Relaxed structures: Ba2ScAgO4

In Ba2ScAgO4, every Ag atom was replaced by Li, Na or Au. Each began in the structure of Ba2ScAgO4, and the atoms and the lattice relaxed within its symmetry.

Ba2ScAgO4 (P4/mmm), relaxed in LDA (our DFT code):
{"group": "P4/mmm", "cell": {"a": 4.053, "c": 8.214}, "sites": [["Ag", "1a", 0, 0, 0], ["Ba", "2h", 0.5, 0.5, 0.2783], ["O", "2e", 0, 0.5, 0.5], ["O", "2g", 0, 0, 0.2397], ["Sc", "1b", 0, 0, 0.5]]}

Ba2ScAgO4 (P4/mmm), relaxed in r2SCAN+D3(BJ)-ATM (our DFT code):
{"group": "P4/mmm", "cell": {"a": 4.109, "c": 8.389}, "sites": [["Ag", "1a", 0, 0, 0], ["Ba", "2h", 0.5, 0.5, 0.2787], ["O", "2e", 0, 0.5, 0.5], ["O", "2g", 0, 0, 0.2395], ["Sc", "1b", 0, 0, 0.5]]}

Ba2ScAgO4 (P4/mmm), relaxed in SCAN+rVV10 (VASP):
{"group": "P4/mmm", "cell": {"a": 4.111, "c": 8.35}, "sites": [["Ag", "1a", 0, 0, 0], ["Ba", "2h", 0.5, 0.5, 0.2781], ["O", "2e", 0, 0.5, 0.5], ["O", "2g", 0, 0, 0.2389], ["Sc", "1b", 0, 0, 0.5]]}

Ba2ScLiO4 (P4/mmm), relaxed in r2SCAN (our DFT code):
{"group": "P4/mmm", "cell": {"a": 4.122, "c": 8.001}, "sites": [["Ba", "2h", 0.5, 0.5, 0.2725], ["Li", "1a", 0, 0, 0], ["O", "2e", 0, 0.5, 0.5], ["O", "2g", 0, 0, 0.2204], ["Sc", "1b", 0, 0, 0.5]]}

Ba2ScLiO4 (P4/mmm), relaxed in PBEsol (VASP):
{"group": "P4/mmm", "cell": {"a": 4.095, "c": 7.979}, "sites": [["Ba", "2h", 0.5, 0.5, 0.2741], ["Li", "1a", 0, 0, 0], ["O", "2e", 0, 0.5, 0.5], ["O", "2g", 0, 0, 0.2218], ["Sc", "1b", 0, 0, 0.5]]}

Ba2ScLiO4 (P4/mmm), relaxed in LDA (our DFT code):
{"group": "P4/mmm", "cell": {"a": 4.051, "c": 7.852}, "sites": [["Ba", "2h", 0.5, 0.5, 0.2723], ["Li", "1a", 0, 0, 0], ["O", "2e", 0, 0.5, 0.5], ["O", "2g", 0, 0, 0.2215], ["Sc", "1b", 0, 0, 0.5]]}

Ba2ScLiO4 (P4/mmm), relaxed in r2SCAN+D3(BJ)-ATM (our DFT code):
{"group": "P4/mmm", "cell": {"a": 4.11, "c": 7.969}, "sites": [["Ba", "2h", 0.5, 0.5, 0.2715], ["Li", "1a", 0, 0, 0], ["O", "2e", 0, 0.5, 0.5], ["O", "2g", 0, 0, 0.2202], ["Sc", "1b", 0, 0, 0.5]]}

Ba2ScLiO4 (P4/mmm), relaxed in SCAN+rVV10 (VASP):
{"group": "P4/mmm", "cell": {"a": 4.112, "c": 7.986}, "sites": [["Ba", "2h", 0.5, 0.5, 0.2722], ["Li", "1a", 0, 0, 0], ["O", "2e", 0, 0.5, 0.5], ["O", "2g", 0, 0, 0.2208], ["Sc", "1b", 0, 0, 0.5]]}

Ba2ScNaO4 (P4/mmm), unstable to distortion according to a learned potential, relaxed in PBEsol (VASP):
{"group": "P4/mmm", "cell": {"a": 4.094, "c": 8.777}, "sites": [["Ba", "2h", 0.5, 0.5, 0.2952], ["Na", "1a", 0, 0, 0], ["O", "2e", 0, 0.5, 0.5], ["O", "2g", 0, 0, 0.2461], ["Sc", "1b", 0, 0, 0.5]]}

Ba2ScNaO4 (P4/mmm), unstable to distortion according to a learned potential, relaxed in LDA (our DFT code):
{"group": "P4/mmm", "cell": {"a": 4.049, "c": 8.633}, "sites": [["Ba", "2h", 0.5, 0.5, 0.2935], ["Na", "1a", 0, 0, 0], ["O", "2e", 0, 0.5, 0.5], ["O", "2g", 0, 0, 0.2458], ["Sc", "1b", 0, 0, 0.5]]}

Ba2ScNaO4 (P4/mmm), unstable to distortion according to a learned potential, relaxed in r2SCAN+D3(BJ)-ATM (our DFT code):
{"group": "P4/mmm", "cell": {"a": 4.109, "c": 8.772}, "sites": [["Ba", "2h", 0.5, 0.5, 0.293], ["Na", "1a", 0, 0, 0], ["O", "2e", 0, 0.5, 0.5], ["O", "2g", 0, 0, 0.2444], ["Sc", "1b", 0, 0, 0.5]]}

Ba2ScNaO4 (P4/mmm), unstable to distortion according to a learned potential, relaxed in SCAN+rVV10 (VASP):
{"group": "P4/mmm", "cell": {"a": 4.107, "c": 8.754}, "sites": [["Ba", "2h", 0.5, 0.5, 0.2923], ["Na", "1a", 0, 0, 0], ["O", "2e", 0, 0.5, 0.5], ["O", "2g", 0, 0, 0.244], ["Sc", "1b", 0, 0, 0.5]]}

Ba2ScAuO4 (P4/mmm), relaxed in PBEsol (VASP):
{"group": "P4/mmm", "cell": {"a": 4.102, "c": 8.268}, "sites": [["Au", "1a", 0, 0, 0], ["Ba", "2h", 0.5, 0.5, 0.2765], ["O", "2e", 0, 0.5, 0.5], ["O", "2g", 0, 0, 0.2397], ["Sc", "1b", 0, 0, 0.5]]}

Ba2ScAuO4 (P4/mmm), relaxed in LDA (our DFT code):
{"group": "P4/mmm", "cell": {"a": 4.056, "c": 8.165}, "sites": [["Au", "1a", 0, 0, 0], ["Ba", "2h", 0.5, 0.5, 0.2757], ["O", "2e", 0, 0.5, 0.5], ["O", "2g", 0, 0, 0.2402], ["Sc", "1b", 0, 0, 0.5]]}

Ba2ScAuO4 (P4/mmm), relaxed in r2SCAN+D3(BJ)-ATM (our DFT code):
{"group": "P4/mmm", "cell": {"a": 4.114, "c": 8.314}, "sites": [["Au", "1a", 0, 0, 0], ["Ba", "2h", 0.5, 0.5, 0.2753], ["O", "2e", 0, 0.5, 0.5], ["O", "2g", 0, 0, 0.2394], ["Sc", "1b", 0, 0, 0.5]]}

Ba2ScAuO4 (P4/mmm), relaxed in SCAN+rVV10 (VASP):
{"group": "P4/mmm", "cell": {"a": 4.116, "c": 8.268}, "sites": [["Au", "1a", 0, 0, 0], ["Ba", "2h", 0.5, 0.5, 0.2737], ["O", "2e", 0, 0.5, 0.5], ["O", "2g", 0, 0, 0.2385], ["Sc", "1b", 0, 0, 0.5]]}

Ba2ScAuO4 (P4/mmm), held on the lattice of Ba2ScAgO4, relaxed in r2SCAN (our DFT code):
{"group": "P4/mmm", "cell": {"a": 4.121, "c": 8.411}, "sites": [["Au", "1a", 0, 0, 0], ["Ba", "2h", 0.5, 0.5, 0.2762], ["O", "2e", 0, 0.5, 0.5], ["O", "2g", 0, 0, 0.2383], ["Sc", "1b", 0, 0, 0.5]]}

Ba2ScAuO4 (P4/mmm), held on the lattice of Ba2ScAgO4, relaxed in PBEsol (VASP):
{"group": "P4/mmm", "cell": {"a": 4.098, "c": 8.327}, "sites": [["Au", "1a", 0, 0, 0], ["Ba", "2h", 0.5, 0.5, 0.2768], ["O", "2e", 0, 0.5, 0.5], ["O", "2g", 0, 0, 0.239], ["Sc", "1b", 0, 0, 0.5]]}

Ba2ScAuO4 (P4/mmm), held on the lattice of Ba2ScAgO4, relaxed in LDA (our DFT code):
{"group": "P4/mmm", "cell": {"a": 4.053, "c": 8.214}, "sites": [["Au", "1a", 0, 0, 0], ["Ba", "2h", 0.5, 0.5, 0.276], ["O", "2e", 0, 0.5, 0.5], ["O", "2g", 0, 0, 0.2396], ["Sc", "1b", 0, 0, 0.5]]}

Ba2ScAuO4 (P4/mmm), held on the lattice of Ba2ScAgO4, relaxed in r2SCAN+D3(BJ)-ATM (our DFT code):
{"group": "P4/mmm", "cell": {"a": 4.109, "c": 8.389}, "sites": [["Au", "1a", 0, 0, 0], ["Ba", "2h", 0.5, 0.5, 0.2757], ["O", "2e", 0, 0.5, 0.5], ["O", "2g", 0, 0, 0.2385], ["Sc", "1b", 0, 0, 0.5]]}

Ba2ScAuO4 (P4/mmm), held on the lattice of Ba2ScAgO4, relaxed in SCAN+rVV10 (VASP):
{"group": "P4/mmm", "cell": {"a": 4.111, "c": 8.349}, "sites": [["Au", "1a", 0, 0, 0], ["Ba", "2h", 0.5, 0.5, 0.2739], ["O", "2e", 0, 0.5, 0.5], ["O", "2g", 0, 0, 0.2375], ["Sc", "1b", 0, 0, 0.5]]}
